Relaxed structures: In0.0625Al0.5625Ga0.375As0.9375P0.0625/InP on In0.5Ga0.5As(001)

Each layer is strained to the substrate's lattice, and an alloy is one quasirandom cell.

Bulk In0.0625Al0.5625Ga0.375As0.9375P0.0625, strained in its (001) plane (9 Al, 15 As, 6 Ga, 1 In and 1 P atoms), relaxed in r2SCAN+rVV10:
32
Lattice="8.3 0 0 0 8.3 0 0 0 10.9596" pbc="T T T"
In 0.001 4.148 0.687
Al 4.152 4.159 0.698
Al 4.151 8.294 0.697
Al 8.299 8.299 0.688
As 6.138 4.156 2.147
As 2.068 8.293 2.071
As 6.231 8.295 2.068
As 2.167 4.158 2.152
Al 2.086 2.064 3.45
Al 6.214 2.064 3.454
Al 2.041 6.236 3.482
Ga 6.251 6.237 3.483
As 0.001 2.076 4.795
As 4.15 2.062 4.817
As 4.147 6.237 4.815
P 8.297 6.225 4.793
Ga -0.001 4.198 6.13
Al 0 8.253 6.122
Ga 4.15 4.155 6.167
Al 4.15 8.296 6.165
As 2.067 4.158 7.526
As 6.232 4.159 7.523
As 2.077 8.293 7.49
As 6.223 8.291 7.488
Al 2.084 2.057 8.869
Ga 6.22 2.058 8.867
Ga 2.09 6.241 8.877
Ga 6.211 6.242 8.879
As 0.003 1.978 10.195
As 0.001 6.317 10.201
As 4.151 2.076 10.276
As 4.15 6.227 10.28

A superlattice of the two layers (15 Al, 22 As, 7 Ga, 26 In and 26 P atoms), relaxed in r2SCAN:
96
Lattice="8.3 0 0 0 8.3 0 0 0 34.1469" pbc="T T T"
In 0.002 4.15 0.699
Al 4.149 4.165 0.721
Al 0.001 8.298 0.696
Al 4.148 8.289 0.725
As 2.064 8.291 2.086
As 6.235 8.296 2.08
As 2.164 4.16 2.168
As 6.138 4.158 2.161
Al 2.085 2.063 3.459
Al 6.215 2.064 3.463
Al 2.039 6.238 3.493
Ga 6.253 6.239 3.493
As 0 2.075 4.803
As 4.149 2.062 4.823
As 4.147 6.237 4.824
P 8.298 6.227 4.804
Ga -0.001 4.199 6.136
Al -0.001 8.254 6.13
Ga 4.15 4.155 6.173
Al 4.15 8.296 6.171
As 2.067 4.157 7.531
As 6.232 4.159 7.527
As 2.076 8.293 7.495
As 6.222 8.292 7.492
Al 2.084 2.057 8.872
Ga 6.22 2.06 8.87
Ga 2.089 6.24 8.881
Ga 6.211 6.242 8.883
As 0.003 1.979 10.196
As 0 6.314 10.205
As 4.15 2.077 10.276
As 4.15 6.225 10.282
Al -0.001 8.299 11.646
In 0.002 4.145 11.654
Al 4.15 4.158 11.658
Al 4.15 8.294 11.653
As 2.07 8.293 13.023
As 6.229 8.295 13.02
As 2.171 4.157 13.118
As 6.133 4.153 13.111
Al 2.092 2.055 14.409
Al 6.208 2.055 14.413
Al 2.04 6.244 14.441
Ga 6.255 6.242 14.441
As 0 2.073 15.72
P 0 6.228 15.722
As 4.15 2.051 15.764
As 4.145 6.247 15.758
In 4.151 4.154 17.321
In 8.299 4.188 17.274
In -0.001 8.262 17.281
In 4.152 8.294 17.363
P 2.062 4.158 18.777
P 6.238 4.158 18.777
P 2.053 8.291 18.793
P 6.248 8.292 18.794
In 2.061 2.078 20.255
In 6.239 2.078 20.256
In 2.07 6.221 20.272
In 6.231 6.221 20.272
P 0 2.077 21.746
P 4.15 2.075 21.721
P 4.15 6.224 21.74
P 0 6.223 21.751
In 0 0.001 23.221
In 4.15 0.004 23.212
In 0 4.149 23.221
In 4.15 4.146 23.211
P 2.077 0.001 24.695
P 6.224 0.001 24.695
P 2.076 4.149 24.69
P 6.224 4.149 24.69
In 2.073 2.079 26.17
In 6.228 2.079 26.17
In 2.073 6.222 26.168
In 6.228 6.222 26.168
P 4.15 2.087 27.638
P 4.15 6.214 27.638
P 0 2.08 27.654
P 0 6.221 27.654
In 0 0.002 29.126
In 4.15 0 29.088
In 0 4.149 29.142
In 4.15 4.15 29.132
P 2.097 0.002 30.576
P 6.203 0.002 30.576
P 2.08 4.148 30.622
P 6.22 4.149 30.622
In 2.105 2.055 32.078
In 6.197 2.055 32.078
In 2.099 6.246 32.07
In 6.201 6.246 32.071
P 0 1.967 33.511
P 0 6.331 33.508
P 4.152 2.075 33.63
P 4.15 6.229 33.607
